Relaxed crystal structures

BSb (P63mc), relaxed in r2SCAN:
{"group": "P6_3mc", "cell": {"a": 3.695, "c": 6.105}, "sites": [["B", "2b", "1/3", "2/3", 0], ["Sb", "2b", "1/3", "2/3", 0.3742]]}

IrB (P63mc), relaxed in r2SCAN:
{"group": "P6_3mc", "cell": {"a": 3.328, "c": 5.469}, "sites": [["B", "2b", "1/3", "2/3", 0], ["Ir", "2b", "1/3", "2/3", 0.3717]]}
